Relaxed point defects in Zr3Te2S4 (P-3m1)

Each is one defect in a periodic cell, named by the atoms that it adds and removes. Nearby atoms may have rearranged, and its site needn't be the most stable one. Unless it was free, the lattice is the bulk crystal's, which may come from another functional.

One Zr vacancy (S28Te14Zr20), relaxed in r2SCAN:
62
Lattice="7.5516 6.5398 0 -9.4395 3.2699 0 -9.4395 -16.3496 19.3258" pbc="T T T"
Zr -3.829 6.445 0.119
Zr 0.085 6.459 0.156
Te 0.031 2.151 1.736
Te -3.793 2.164 1.8
Te -5.716 5.401 1.836
Te -2.031 -1.144 1.945
Te -7.431 2.167 1.924
Te -1.884 5.431 1.927
Te 1.969 5.396 1.858
S -7.548 -2.186 5.213
S -3.768 -2.184 5.216
S 0.001 -2.186 5.218
S -5.664 1.086 5.214
S -1.887 1.084 5.216
S 1.89 1.084 5.22
S -3.777 4.355 5.217
Zr -9.437 -3.275 6.617
Zr -5.665 -3.275 6.62
Zr -1.884 -3.277 6.628
Zr -7.549 -0.007 6.623
Zr -3.771 -0.003 6.627
Zr 0.002 -0.004 6.623
Zr -5.664 3.267 6.629
S -7.55 -4.363 8.015
S -3.775 -4.363 8.018
S -9.436 -1.097 8.017
S -5.661 -1.095 8.015
S -1.886 -1.094 8.019
S 1.889 -1.097 8.018
S -3.773 2.176 8.017
S -7.546 -8.721 11.246
S -13.212 -5.451 11.246
S -9.435 -5.452 11.245
S -5.66 -5.451 11.245
S -1.883 -5.45 11.243
S -7.547 -2.179 11.245
S -3.772 -2.18 11.243
Zr -5.659 -9.811 12.643
Zr -11.323 -6.54 12.639
Zr -7.546 -6.541 12.642
Zr -3.771 -6.54 12.638
Zr -9.436 -3.272 12.639
Zr -5.661 -3.27 12.638
Zr -1.883 -3.27 12.637
S -7.547 -10.901 14.045
S -13.209 -7.631 14.044
S -9.436 -7.632 14.042
S -5.659 -7.63 14.046
S -11.323 -4.357 14.041
S -7.548 -4.361 14.042
S -3.771 -4.36 14.042
Te -5.508 -12.035 17.412
Te -13.158 -11.909 17.427
Te -7.686 -8.772 17.417
Te -3.828 -8.67 17.383
Te -9.447 -5.479 17.362
Te -9.441 -11.875 17.45
Zr -7.61 -13.166 19.219
Zr -15.141 -13.132 19.178
Zr -5.602 -9.856 19.192
Te -11.366 -7.37 19.23
Zr -11.343 -13.11 19.318
